Relaxed surfaces of W7S14Te12 (P3)

Miller indices refer to the conventional cell with roughly a = 8.4 Å, c = 13.8 Å. A slab's termination, or an adsorbate's site, needn't be the most stable one. Unless it was free, the lattice is the bulk crystal's, which may come from another functional.

A (0001) slab (14 S, 12 Te and 7 W atoms), relaxed in r2SCAN with the first 11 atoms held:
33
Lattice="8.4211 0 0 -4.2106 7.2929 0 0 0 25.2771" pbc="T T F"
S 3.608 0.693 10.496
S 0.601 1.733 10.488
S 6.017 2.778 10.496
S 3.007 3.822 10.496
S 0 4.862 10.495
S -3.011 5.906 10.488
S 2.409 6.947 10.488
Te -0.003 2.434 14.282
Te 4.211 2.431 14.279
Te -2.102 6.078 14.282
Te 2.104 6.074 14.282
S 3.609 0.695 7.376
S 0.603 1.739 7.373
S 6.015 2.778 7.376
S 3.008 3.82 7.376
S 0 4.862 7.376
S -3.007 5.901 7.373
S 2.403 6.946 7.373
W 0 0 8.927
W 5.413 1.042 8.935
W 2.407 2.084 8.935
W -0.601 3.125 8.934
W 4.812 4.167 8.935
W 1.805 5.21 8.934
W -1.203 6.251 8.934
Te 2.107 1.215 16.095
Te 6.316 1.218 16.095
Te 0 4.862 16.095
Te 4.209 4.861 16.095
Te 0 0 17.901
Te 4.208 0.003 17.903
Te 2.109 3.647 17.903
Te 6.315 3.643 17.903
